Relaxed structures from a DFT study of these cases:
- the (211) surface of Ir (Fm-3m)
- the (111) surface of Ir (Fm-3m)

They can include metastable forms and reference structures, such as a clean host or a free molecule. Learned potentials proposed many of the starting structures, and made any amorphous part.

A slab (Ir7), relaxed in rev-vdW-DF2 with the first atom held:
7
Lattice="2.7286 0 0 -1.3643 2.363 0 0 0 27" pbc="T T F"
Ir 0 1.575 12.684
Ir 0.004 1.572 6.05
Ir 1.368 0.785 8.233
Ir -1.362 2.362 10.448
Ir 1.363 0.787 14.92
Ir 1.362 2.362 17.135
Ir -0.002 1.575 19.318

A slab (Ir17), relaxed in rev-vdW-DF2 with the first 3 atoms held:
17
Lattice="2.7286 0 0 0 6.6837 0 0 0 26" pbc="T T F"
Ir 1.364 4.456 11.514
Ir 0 0 12.301
Ir 1.364 2.228 13.089
Ir 0.001 2.326 6.148
Ir 1.365 4.474 6.869
Ir 0.001 6.681 7.513
Ir 1.365 2.213 8.386
Ir 0.001 4.478 9.186
Ir 1.365 0.005 9.926
Ir 0.001 2.221 10.721
Ir 2.728 4.464 13.882
Ir 1.363 6.681 14.676
Ir 2.728 2.209 15.417
Ir 1.363 4.475 16.218
Ir 2.728 0.007 17.09
Ir 1.363 2.215 17.733
Ir 2.727 4.363 18.456
